Relaxed crystal structures

ZnO (P63/mmc), relaxed in r2SCAN:
{"group": "P6_3/mmc", "cell": {"a": 3.417, "c": 4.477}, "sites": [["Zn", "2c", "1/3", "2/3", 0.25], ["O", "2d", "1/3", "2/3", 0.75]]}

ZnO (P63/mmc), relaxed in LDA:
{"group": "P6_3/mmc", "cell": {"a": 3.369, "c": 4.425}, "sites": [["Zn", "2c", "1/3", "2/3", 0.25], ["O", "2d", "1/3", "2/3", 0.75]]}

Zn15In2O18 (Amm2), relaxed in r2SCAN:
{"group": "Amm2", "cell": {"a": 4.376, "b": 10.534, "c": 18.078}, "sites": [["Zn", "2a", 0, 0, 0.3333], ["Zn", "2a", 0, 0, 0.6688], ["Zn", "4d", 0, 0.3428, 0.0048], ["Zn", "4d", 0, 0.3297, 0.3298], ["Zn", "4d", 0, 0.3356, 0.6666], ["O", "2a", 0, 0, 0.1236], ["O", "2a", 0, 0, 0.4448], ["O", "2a", 0, 0, 0.7799], ["O", "4d", 0, 0.3358, 0.1143], ["O", "4d", 0, 0.3072, 0.4386], ["O", "4d", 0, 0.3351, 0.7788], ["O", "2b", 0.5, 0, 0.0064], ["O", "2b", 0.5, 0, 0.3343], ["O", "2b", 0.5, 0, 0.6692], ["O", "4e", 0.5, 0.3407, 0.0053], ["O", "4e", 0.5, 0.334, 0.3316], ["O", "4e", 0.5, 0.3293, 0.6682], ["Zn", "2b", 0.5, 0, 0.1138], ["Zn", "2b", 0.5, 0, 0.444], ["Zn", "2b", 0.5, 0, 0.7782], ["Zn", "4e", 0.5, 0.3343, 0.1168], ["In", "4e", 0.5, 0.3361, 0.4496], ["Zn", "4e", 0.5, 0.3366, 0.777]]}

Zn29In2O32 (Amm2), relaxed in r2SCAN:
{"group": "Amm2", "cell": {"a": 4.418, "b": 13.881, "c": 23.915}, "sites": [["Zn", "2a", 0, 0, 0.2495], ["Zn", "2a", 0, 0, 0.5021], ["Zn", "2a", 0, 0, 0.75], ["Zn", "4d", 0, 0.2599, 0.0032], ["Zn", "4d", 0, 0.2491, 0.2492], ["Zn", "4d", 0, 0.124, 0.1256], ["Zn", "4d", 0, 0.1241, 0.3751], ["Zn", "4d", 0, 0.1237, 0.6268], ["Zn", "4d", 0, 0.128, 0.8716], ["O", "2a", 0, 0, 0.0925], ["O", "2a", 0, 0, 0.3336], ["O", "2a", 0, 0, 0.5848], ["O", "2a", 0, 0, 0.8337], ["O", "4d", 0, 0.2529, 0.0854], ["O", "4d", 0, 0.2471, 0.3323], ["O", "4d", 0, 0.1255, 0.2102], ["O", "4d", 0, 0.1204, 0.4583], ["O", "4d", 0, 0.1245, 0.7099], ["O", "4d", 0, 0.1464, 0.9532], ["O", "2b", 0.5, 0, 0.0043], ["O", "2b", 0.5, 0, 0.2503], ["O", "2b", 0.5, 0, 0.5019], ["O", "2b", 0.5, 0, 0.7501], ["O", "4e", 0.5, 0.258, 0.0036], ["O", "4e", 0.5, 0.2502, 0.2499], ["O", "4e", 0.5, 0.1285, 0.1263], ["O", "4e", 0.5, 0.1245, 0.3754], ["O", "4e", 0.5, 0.1227, 0.627], ["O", "4e", 0.5, 0.1252, 0.8727], ["Zn", "2b", 0.5, 0, 0.0857], ["Zn", "2b", 0.5, 0, 0.333], ["Zn", "2b", 0.5, 0, 0.5849], ["Zn", "2b", 0.5, 0, 0.832], ["Zn", "4e", 0.5, 0.252, 0.0877], ["Zn", "4e", 0.5, 0.2465, 0.3322], ["Zn", "4e", 0.5, 0.1244, 0.2086], ["Zn", "4e", 0.5, 0.1206, 0.4581], ["Zn", "4e", 0.5, 0.1253, 0.7097], ["In", "4e", 0.5, 0.1246, 0.9617]]}

Zn8In2O11 (Immm), relaxed in r2SCAN:
{"group": "Immm", "cell": {"a": 4.375, "b": 3.334, "c": 34.059}, "sites": [["In", "4j", 0.5, 0, 0.4554], ["Zn", "4j", 0.5, 0, 0.0873], ["Zn", "4i", 0, 0, 0.1447], ["Zn", "4i", 0, 0, 0.3236], ["Zn", "4j", 0.5, 0, 0.2658], ["O", "2a", 0, 0, 0], ["O", "4i", 0, 0, 0.4435], ["O", "4i", 0, 0, 0.0862], ["O", "4j", 0.5, 0, 0.1453], ["O", "4j", 0.5, 0, 0.3239], ["O", "4i", 0, 0, 0.2656]]}

Zn16In2O19 (Immm), relaxed in r2SCAN:
{"group": "Immm", "cell": {"a": 4.414, "b": 3.363, "c": 57.855}, "sites": [["In", "4j", 0.5, 0, 0.4738], ["Zn", "4j", 0.5, 0, 0.0509], ["Zn", "4i", 0, 0, 0.0847], ["Zn", "4i", 0, 0, 0.3972], ["Zn", "4j", 0.5, 0, 0.3632], ["Zn", "4j", 0.5, 0, 0.1548], ["Zn", "4i", 0, 0, 0.1889], ["Zn", "4i", 0, 0, 0.2931], ["Zn", "4j", 0.5, 0, 0.2589], ["O", "2a", 0, 0, 0], ["O", "4i", 0, 0, 0.4668], ["O", "4i", 0, 0, 0.0503], ["O", "4j", 0.5, 0, 0.085], ["O", "4j", 0.5, 0, 0.3974], ["O", "4i", 0, 0, 0.3631], ["O", "4i", 0, 0, 0.1548], ["O", "4j", 0.5, 0, 0.1889], ["O", "4j", 0.5, 0, 0.2931], ["O", "4i", 0, 0, 0.259]]}

ZnO (Immm), relaxed in r2SCAN:
{"group": "Immm", "cell": {"a": 4.326, "b": 3.204, "c": 15.668}, "sites": [["Zn", "2a", 0, 0, 0], ["Zn", "4i", 0, 0, 0.4119], ["Zn", "4j", 0.5, 0, 0.288], ["O", "2b", 0, 0.5, 0.5], ["O", "4j", 0.5, 0, 0.4126], ["O", "4i", 0, 0, 0.2876]]}

Zn23In2O26 (Amm2), relaxed in r2SCAN:
{"group": "Amm2", "cell": {"a": 4.406, "b": 45.238, "c": 5.996}, "sites": [["In", "4e", 0.5, 0.039, 0.8297], ["Zn", "2b", 0.5, 0, 0.3159], ["Zn", "4d", 0, 0.0394, 0.472], ["Zn", "4d", 0, 0.0815, -0.0053], ["Zn", "4e", 0.5, 0.0794, 0.3312], ["Zn", "4d", 0, 0.1168, 0.4981], ["Zn", "4e", 0.5, 0.1188, 0.8297], ["Zn", "4d", 0, 0.1564, 0.0033], ["Zn", "4e", 0.5, 0.1552, 0.3342], ["Zn", "4d", 0, 0.1929, 0.5028], ["Zn", "4e", 0.5, 0.1938, 0.8342], ["Zn", "4d", 0, 0.2316, 0.0037], ["Zn", "4e", 0.5, 0.2308, 0.335], ["O", "2b", 0.5, 0, -0.0059], ["O", "2a", 0, 0, 0.3616], ["O", "4e", 0.5, 0.04, 0.4765], ["O", "4d", 0, 0.0466, 0.8027], ["O", "4e", 0.5, 0.0805, -0.0015], ["O", "4d", 0, 0.0796, 0.3236], ["O", "4e", 0.5, 0.117, 0.4996], ["O", "4d", 0, 0.1193, 0.8286], ["O", "4e", 0.5, 0.156, 0.0032], ["O", "4d", 0, 0.1552, 0.3338], ["O", "4e", 0.5, 0.1929, 0.5032], ["O", "4d", 0, 0.194, 0.8336], ["O", "4e", 0.5, 0.2315, 0.004], ["O", "4d", 0, 0.2308, 0.3346]]}

ZnO (Cmmm), relaxed in r2SCAN:
{"group": "Cmmm", "cell": {"a": 4.414, "b": 45.674, "c": 3.326}, "sites": [["Zn", "2a", 0, 0, 0], ["Zn", "4j", 0, 0.4707, 0.5], ["Zn", "4j", 0, 0.0718, 0.5], ["Zn", "4i", 0, 0.4046, 0], ["Zn", "4i", 0, 0.1386, 0], ["Zn", "4j", 0, 0.3381, 0.5], ["Zn", "4j", 0, 0.2052, 0.5], ["Zn", "4i", 0, 0.2717, 0], ["O", "2b", 0.5, 0, 0], ["O", "4j", 0, 0.0292, 0.5], ["O", "4j", 0, 0.4281, 0.5], ["O", "4i", 0, 0.0956, 0], ["O", "4i", 0, 0.3615, 0], ["O", "4j", 0, 0.162, 0.5], ["O", "4j", 0, 0.295, 0.5], ["O", "4i", 0, 0.2285, 0]]}

ZnO (Pmmn), relaxed in r2SCAN:
{"group": "Pmmn", "origin": 2, "cell": {"a": 4.425, "b": 3.332, "c": 27.181}, "sites": [["Zn", "2a", 0.25, 0.25, 0.0321], ["Zn", "2a", 0.25, 0.25, 0.9263], ["Zn", "2b", 0.25, 0.75, 0.1462], ["Zn", "2b", 0.25, 0.75, 0.815], ["Zn", "2a", 0.25, 0.25, 0.2578], ["Zn", "2a", 0.25, 0.25, 0.7035], ["Zn", "2b", 0.25, 0.75, 0.3692], ["Zn", "2b", 0.25, 0.75, 0.5921], ["Zn", "2a", 0.25, 0.25, 0.4807], ["O", "2b", 0.25, 0.75, 0.9696], ["O", "2b", 0.25, 0.75, 0.0741], ["O", "2a", 0.25, 0.25, 0.8541], ["O", "2a", 0.25, 0.25, 0.1854], ["O", "2b", 0.25, 0.75, 0.7425], ["O", "2b", 0.25, 0.75, 0.2968], ["O", "2a", 0.25, 0.25, 0.631], ["O", "2a", 0.25, 0.25, 0.4082], ["O", "2b", 0.25, 0.75, 0.5196]]}

ZnO (Pmmn), relaxed in r2SCAN:
{"group": "Pmmn", "origin": 2, "cell": {"a": 4.412, "b": 3.308, "c": 21.236}, "sites": [["Zn", "2a", 0.25, 0.25, 0.0407], ["Zn", "2a", 0.25, 0.25, 0.9051], ["Zn", "2b", 0.25, 0.75, 0.1877], ["Zn", "2b", 0.25, 0.75, 0.7618], ["Zn", "2a", 0.25, 0.25, 0.3313], ["Zn", "2a", 0.25, 0.25, 0.6183], ["Zn", "2b", 0.25, 0.75, 0.4748], ["O", "2b", 0.25, 0.75, 0.9615], ["O", "2b", 0.25, 0.75, 0.0954], ["O", "2a", 0.25, 0.25, 0.8127], ["O", "2a", 0.25, 0.25, 0.2387], ["O", "2b", 0.25, 0.75, 0.6691], ["O", "2b", 0.25, 0.75, 0.3821], ["O", "2a", 0.25, 0.25, 0.5256]]}
